Relaxed structures from a DFT study of these cases:
- solid Zn(bipy)(acac)2; molecular crystal, 4 formula units per primitive cell
- gaseous Zn(bipy)(acac)2; 4 formula units per primitive cell

They can include metastable forms, forms that only their symmetry keeps from distorting, and reference structures, such as a clean host or a free molecule. Many lattices were held, and may come from another functional.

The crystal (ZnC20H22N2O4), relaxed in rev-vdW-DF2 with the lattice free:
{"group": "P2_12_12_1", "cell": {"a": 8.029, "b": 15.295, "c": 15.474}, "sites": [["C", "4a", 0.002, 0.0962, 0.6378], ["C", "4a", 0.0076, 0.9469, 0.3534], ["C", "4a", 0.0106, 0.1627, 0.5764], ["C", "4a", 0.0146, 0.8076, 0.0545], ["C", "4a", 0.0151, 0.8816, 0.1071], ["C", "4a", 0.0436, 0.8507, 0.6106], ["C", "4a", 0.0449, 0.5334, 0.1282], ["C", "4a", 0.0661, 0.3802, 0.8239], ["C", "4a", 0.0688, 0.816, 0.9688], ["C", "4a", 0.0726, 0.9611, 0.0744], ["C", "4a", 0.0729, 0.7415, 0.9076], ["C", "4a", 0.0911, 0.6093, 0.7872], ["C", "4a", 0.1257, 0.9636, 0.9886], ["C", "4a", 0.1601, 0.9215, 0.316], ["C", "4a", 0.1707, 0.6894, 0.7763], ["C", "4a", 0.191, 0.1985, 0.0409], ["C", "4a", 0.1941, 0.8253, 0.3014], ["C", "4a", 0.2154, 0.5458, 0.0891], ["C", "4a", 0.2169, 0.8393, 0.6177], ["C", "4a", 0.2471, 0.3947, 0.8469], ["H", "4a", 0.0115, 0.3365, 0.9523], ["H", "4a", 0.0227, 0.2441, 0.4192], ["H", "4a", 0.0278, 0.3774, 0.3261], ["H", "4a", 0.0687, 0.0348, 0.6278], ["H", "4a", 0.0755, 0.1616, 0.0286], ["H", "4a", 0.078, 0.0194, 0.115], ["H", "4a", 0.0792, 0.3947, 0.1294], ["H", "4a", 0.0816, 0.1535, 0.517], ["H", "4a", 0.0884, 0.7831, 0.3191], ["H", "4a", 0.0984, 0.5585, 0.7379], ["H", "4a", 0.1528, 0.266, 0.0569], ["H", "4a", 0.1705, 0.6268, 0.2942], ["H", "4a", 0.1725, 0.0237, 0.959], ["H", "4a", 0.1951, 0.1944, 0.8389], ["H", "4a", 0.1984, 0.4311, 0.64], ["H", "4a", 0.211, 0.5965, 0.0387], ["H", "4a", 0.2173, 0.6382, 0.4074], ["H", "4a", 0.2259, 0.8138, 0.233], ["H", "4a", 0.2325, 0.7996, 0.4821], ["H", "4a", 0.2327, 0.5344, 0.3556], ["H", "4a", 0.2345, 0.5151, 0.5615], ["H", "4a", 0.2455, 0.7035, 0.719], ["N", "4a", 0.1226, 0.8932, 0.9372], ["N", "4a", 0.1613, 0.7542, 0.8345], ["O", "4a", 0.0237, 0.3984, 0.7466], ["O", "4a", 0.0385, 0.1031, 0.3564], ["O", "4a", 0.1928, 0.144, 0.1842], ["O", "4a", 0.223, 0.0262, 0.7937], ["Zn", "4a", 0.22, 0.8916, 0.8054]]}

A free molecule (20 C, 22 H, 2 N, 4 O and 1 Zn atoms), relaxed in rev-vdW-DF2:
49
pbc="F F F"
H -0.89 5.301 -2.657
H 4.27 3.757 1.899
H -2.386 3.362 -3.237
H 4.172 1.422 2.837
H 0.951 4.961 -1.023
H 2.566 4.463 0.234
H 0.145 -3.539 -2.619
H -2.272 -2.158 3.096
H -1.937 1.132 -2.119
H 2.319 -0.109 2.034
H 3.082 -1.724 -3.097
H 2.411 -3.389 -3.033
H 3.248 -2.68 -1.616
H -2.892 -3.28 -1.086
H -2.133 -3.916 -2.583
H -3.124 -2.421 -2.616
H 0.113 -4.167 1.709
H -0.794 -3.929 3.24
H 0.931 -3.455 3.108
H -3.287 1.175 3.143
H -3.866 -0.511 3.36
H -4.116 0.355 1.81
O 1.411 -0.742 -1.334
O -1.453 -1.039 -1.11
O 0.484 -1.558 1.328
O -1.479 0.561 1.349
C -0.734 4.32 -2.204
C 3.489 3.061 1.586
C -1.566 3.249 -2.528
C 3.439 1.77 2.108
C 0.3 4.129 -1.29
C 2.532 3.459 0.655
C 0.085 -2.579 -2.106
C -1.629 -1.558 2.452
C -1.327 2.017 -1.92
C 2.423 0.919 1.674
C 0.477 2.862 -0.721
C 1.542 2.547 0.269
C 1.292 -1.869 -1.923
C -1.195 -2.137 -1.717
C -0.394 -2.119 2.073
C -2.09 -0.27 2.102
N -0.334 1.839 -1.046
N 1.507 1.305 0.783
C 2.575 -2.466 -2.461
C -2.396 -3.004 -2.031
C -0.032 -3.501 2.575
C -3.421 0.2 2.651
Zn -0.017 -0.045 0.004

A free molecule (20 C, 22 H, 2 N, 4 O and 1 Zn atoms), relaxed in rev-vdW-DF2:
49
pbc="F F F"
H -3.931 -2.092 -3.996
H -3.987 4.329 -1.074
H -1.975 -3.528 -3.323
H -2.194 4.706 0.653
H -4.155 0.181 -3.017
H -4.085 2.147 -2.259
H 4.276 -0.359 -1.071
H 0.679 -1.041 4.245
H -0.311 -2.576 -1.666
H -0.561 2.823 1.108
H 3.222 2.828 -1.444
H 2.874 2.144 -3.04
H 4.372 1.664 -2.175
H 3.371 -2.813 1.118
H 4.531 -2.486 -0.211
H 3.113 -3.555 -0.467
H 2.313 0.552 4.593
H 2.013 2.106 3.749
H 3.182 0.961 3.078
H -2.443 -2.266 3.316
H -1.004 -2.616 4.332
H -1.212 -3.396 2.732
O 1.253 1.011 -1.317
O 1.343 -1.625 -0.136
O 0.959 0.974 1.61
O -1.087 -1.058 1.424
C -3.185 -1.724 -3.289
C -3.263 3.546 -0.84
C -2.104 -2.523 -2.919
C -2.272 3.76 0.116
C -3.309 -0.449 -2.743
C -3.32 2.323 -1.502
C 3.194 -0.338 -0.94
C 0.413 -0.681 3.25
C -1.181 -2.009 -2.008
C -1.368 2.73 0.376
C -2.341 -0.002 -1.836
C -2.378 1.336 -1.186
C 2.511 0.809 -1.4
C 2.595 -1.474 -0.362
C 1.137 0.42 2.751
C -0.651 -1.335 2.591
N -1.303 -0.785 -1.49
N -1.429 1.557 -0.259
C 3.31 1.916 -2.056
C 3.472 -2.643 0.035
C 2.221 1.034 3.611
C -1.361 -2.467 3.304
Zn 0.054 -0.015 0.035
